Relaxed structures: Cr3N

Superlattices of Cr3N and Fe3N were built with (0001) interfaces. Each has n planes of Cr and then n of Fe, and n was varied. Each stands free: its atoms and lattice relaxed, so the two kinds of layer share one in-plane lattice. The two pure crystals are given unstrained, in the same structure.

Cr3N (P6322), relaxed in PBEsol (VASP):
{"group": "P6_322", "cell": {"a": 4.614, "c": 4.288}, "sites": [["Cr", "6g", 0, 0.3237, 0], ["N", "2c", "1/3", "2/3", 0.25]]}

Cr3Fe3N2 (P321), 1 + 1 superlattice, spin-polarized, relaxed in r2SCAN (VASP) (doubtful):
{"group": "P321", "cell": {"a": 4.731, "c": 4.531}, "sites": [["Cr", "3f", 0, 0.3335, 0.5], ["Fe", "3e", 0, 0.682, 0], ["N", "2d", "1/3", "2/3", 0.7427]]}

Cr3Fe3N2 (P312), 2 + 2 superlattice, spin-polarized, relaxed in r2SCAN (VASP) (doubtful):
{"group": "P312", "cell": {"a": 4.672, "c": 8.714}, "sites": [["Cr", "6l", 0.3281, 0.0143, 0.3827], ["Fe", "6l", 0.3144, 0.0007, 0.8751], ["N", "1c", "1/3", "2/3", 0], ["N", "1d", "1/3", "2/3", 0.5], ["N", "2i", "2/3", "1/3", 0.256]]}

Fe3N (P6322), spin-polarized, relaxed in r2SCAN (VASP) (doubtful):
{"group": "P6_322", "cell": {"a": 4.687, "c": 4.308}, "sites": [["Fe", "6g", 0, 0.3207, 0], ["N", "2c", "1/3", "2/3", 0.25]]}
